Relaxed structures: Fm-3m ZrC(100) on P-3m1 BaMg2Sb2(0001)

9 cells of ZrC(100) on 5 of BaMg2Sb2(0001), with [001] along [11-20]; the film is strained by +1.5% and −2.3% in the plane and +0.4% along its normal. The learned potential PET-MAD placed the film on the substrate, for up to three pairs of terminations. DFT then relaxed up to 6 Å on each side of the interface, with the rest of the substrate held and the rest of the film rigid, and the same atoms of each slab alone.

The interface (15 Ba, 45 C, 30 Mg, 30 Sb and 45 Zr atoms), relaxed in r2SCAN+rVV10:
165
Lattice="4.7759 0 0 -2.3879 20.6802 0 0 0 48" pbc="T T F"
Mg 2.384 1.381 7.082
Mg -0.004 5.517 7.082
Mg 2.384 9.653 7.082
Mg -0.004 13.789 7.082
Mg 2.384 17.925 7.082
Sb -0.002 2.758 7.615
Sb 2.386 6.894 7.615
Sb -0.002 11.03 7.615
Sb 2.386 15.166 7.615
Sb -0.002 19.302 7.615
Ba 0.001 0.003 9.92
Ba 2.389 4.139 9.92
Ba 0.001 8.275 9.92
Ba 2.389 12.412 9.92
Ba 0.001 16.547 9.92
Sb 2.388 1.379 12.102
Sb 0 5.515 12.102
Sb 2.388 9.651 12.102
Sb 0 13.787 12.102
Sb 2.388 17.923 12.102
Mg 0 2.757 12.98
Mg 2.388 6.893 12.98
Mg 0 11.029 12.98
Mg 2.388 15.165 12.98
Mg 0 19.302 12.98
Mg 2.388 1.379 14.998
Mg 0 5.515 14.998
Mg 2.388 9.651 14.998
Mg 0 13.787 14.998
Mg 2.388 17.923 14.998
Sb 0 2.757 15.876
Sb 2.388 6.893 15.876
Sb 0 11.029 15.876
Sb 2.388 15.165 15.876
Sb 0 19.302 15.876
Ba 0 0 18.064
Ba 2.388 4.136 18.064
Ba 0 8.272 18.064
Ba 2.388 12.408 18.064
Ba 0 16.544 18.064
Sb 2.388 1.379 20.252
Sb 0 5.515 20.252
Sb 2.388 9.651 20.252
Sb 0 13.787 20.252
Sb 2.388 17.923 20.252
Mg 0 2.757 21.129
Mg 2.388 6.893 21.129
Mg 0 11.029 21.129
Mg 2.388 15.165 21.129
Mg 0 19.302 21.129
Mg 2.388 1.379 23.147
Mg 0 5.515 23.147
Mg 2.388 9.651 23.147
Mg 0 13.787 23.147
Mg 2.388 17.923 23.147
Sb 0 2.757 24.025
Sb 2.388 6.893 24.025
Sb 0 11.029 24.025
Sb 2.388 15.165 24.025
Sb 0 19.302 24.025
Ba 2.388 12.474 25.928
Ba 2.388 20.622 26.025
Ba 0 8.303 26.163
Ba 2.388 4.205 26.465
Ba -0.001 16.427 26.547
Sb 2.387 1.222 28.013
Sb 2.388 9.914 27.989
Sb 0 13.485 28.205
Mg 0 10.67 29.245
Sb 2.388 17.601 29.222
Sb 0 5.8 29.262
Mg -0.001 1.467 29.378
Mg 2.388 7.647 29.371
Mg 2.388 12.787 29.376
Mg 0 19.468 29.351
C 0 10.426 31.436
C 0 1.264 31.488
C 2.388 8.094 31.506
C 2.388 12.751 31.506
C 2.388 17.329 31.495
C 0 19.629 31.517
Zr 2.387 1.271 31.605
C 2.389 3.535 31.599
C 0 5.81 31.556
Zr 2.387 5.773 31.649
Zr -0.001 8.13 31.627
Zr 2.387 10.408 31.582
Zr -0.001 12.785 31.598
Zr 2.387 15.035 31.645
C 0 15.054 31.604
Zr 0 17.296 31.607
Zr 2.387 19.645 31.629
Zr -0.001 3.541 31.667
C -0.001 8.13 33.829
C 2.387 10.433 33.822
C -0.001 12.723 33.848
C 2.387 15.036 33.847
C -0.001 17.334 33.845
C 2.387 19.623 33.844
Zr 0 1.239 33.93
C 2.387 1.238 33.852
C -0.001 3.537 33.87
Zr 2.387 3.525 33.931
Zr 0 5.837 33.93
C 2.387 5.836 33.865
Zr 2.387 8.135 33.909
Zr 0 10.446 33.901
Zr 2.388 12.72 33.909
Zr -0.001 15.029 33.918
Zr 2.388 17.333 33.921
Zr 0 19.629 33.903
C 0 1.241 36.244
Zr 2.388 1.241 36.244
Zr 0 3.539 36.244
C 2.388 3.539 36.244
C 0 5.837 36.244
Zr 2.388 5.837 36.244
Zr 0 8.134 36.244
C 2.388 8.134 36.244
C 0 10.432 36.244
Zr 2.388 10.432 36.244
Zr 0 12.73 36.244
C 2.388 12.73 36.244
C 0 15.028 36.244
Zr 2.388 15.028 36.244
Zr 0 17.326 36.244
C 2.388 17.326 36.244
C 0 19.623 36.244
Zr 2.388 19.623 36.244
Zr -0.002 1.242 38.569
C 2.385 1.241 38.607
C -0.003 3.539 38.607
Zr 2.386 3.54 38.569
Zr -0.002 5.837 38.569
C 2.385 5.837 38.607
C -0.003 8.134 38.607
Zr 2.386 8.135 38.569
Zr -0.002 10.433 38.569
C 2.385 10.432 38.607
C -0.003 12.73 38.607
Zr 2.386 12.731 38.569
Zr -0.002 15.028 38.569
C 2.385 15.028 38.607
C -0.003 17.326 38.607
Zr 2.386 17.326 38.569
Zr -0.002 19.624 38.569
C 2.385 19.623 38.607
C 0 1.24 40.943
Zr 2.384 1.241 40.867
Zr -0.004 3.538 40.867
C 2.388 3.538 40.943
C 0 5.836 40.943
Zr 2.384 5.836 40.867
Zr -0.004 8.134 40.867
C 2.388 8.134 40.943
C 0 10.431 40.943
Zr 2.384 10.432 40.867
Zr -0.004 12.73 40.867
C 2.388 12.729 40.943
C 0 15.027 40.943
Zr 2.384 15.027 40.867
Zr -0.004 17.325 40.867
C 2.388 17.325 40.943
C 0 19.623 40.943
Zr 2.384 19.623 40.867

The strained slab of Fm-3m ZrC(100) alone (45 C and 45 Zr atoms), relaxed in r2SCAN+rVV10:
90
Lattice="4.7759 0 0 -2.3879 20.6802 0 0 0 22.4" pbc="T T F"
C 0.002 1.239 6.511
C 2.389 3.537 6.511
C 0.002 5.835 6.511
C 2.389 8.132 6.511
C 0.002 10.43 6.511
C 2.389 12.728 6.511
C 0.002 15.026 6.511
C 2.389 17.323 6.511
C 0.001 19.621 6.511
Zr 2.389 1.239 6.569
Zr 0.001 3.537 6.569
Zr 2.389 5.835 6.569
Zr 0.001 8.133 6.569
Zr 2.389 10.43 6.569
Zr 0.001 12.728 6.569
Zr 2.389 15.026 6.569
Zr 0.001 17.324 6.569
Zr 2.389 19.622 6.569
C 2.389 1.239 8.825
C 0.001 3.537 8.825
C 2.389 5.835 8.825
C 0.001 8.133 8.825
C 2.389 10.431 8.825
C 0.001 12.728 8.825
C 2.389 15.026 8.825
C 0.001 17.324 8.825
C 2.389 19.622 8.825
Zr 0.001 1.239 8.86
Zr 2.389 3.537 8.86
Zr 0.001 5.835 8.86
Zr 2.389 8.133 8.86
Zr 0.001 10.431 8.86
Zr 2.389 12.728 8.86
Zr 0.001 15.026 8.86
Zr 2.389 17.324 8.86
Zr 0.001 19.622 8.86
C 0.001 1.24 11.201
Zr 2.389 1.24 11.201
Zr 0.001 3.537 11.201
C 2.389 3.537 11.201
C 0.001 5.835 11.201
Zr 2.389 5.835 11.201
Zr 0.001 8.133 11.201
C 2.389 8.133 11.201
C 0.001 10.431 11.201
Zr 2.389 10.431 11.201
Zr 0.001 12.729 11.201
C 2.389 12.729 11.201
C 0.001 15.026 11.201
Zr 2.389 15.026 11.201
Zr 0.001 17.324 11.201
C 2.389 17.324 11.201
C 0.001 19.622 11.201
Zr 2.389 19.622 11.201
Zr -0.001 1.24 13.526
Zr 2.387 3.538 13.526
Zr -0.001 5.836 13.526
Zr 2.387 8.134 13.526
Zr 0 10.431 13.526
Zr 2.387 12.729 13.526
Zr 0 15.027 13.526
Zr 2.387 17.325 13.526
Zr 0 19.623 13.526
C 2.386 1.24 13.564
C -0.002 3.537 13.564
C 2.386 5.835 13.564
C -0.002 8.133 13.564
C 2.386 10.431 13.564
C -0.002 12.729 13.564
C 2.386 15.026 13.564
C -0.002 17.324 13.564
C 2.386 19.622 13.564
Zr 2.385 1.239 15.824
Zr -0.003 3.537 15.824
Zr 2.385 5.835 15.824
Zr -0.003 8.133 15.824
Zr 2.385 10.43 15.824
Zr -0.003 12.728 15.824
Zr 2.385 15.026 15.824
Zr -0.003 17.324 15.824
Zr 2.385 19.622 15.824
C 0.001 1.239 15.899
C 2.389 3.536 15.899
C 0.002 5.834 15.899
C 2.389 8.132 15.899
C 0.001 10.43 15.899
C 2.389 12.728 15.899
C 0.002 15.025 15.899
C 2.389 17.323 15.899
C 0.002 19.621 15.899
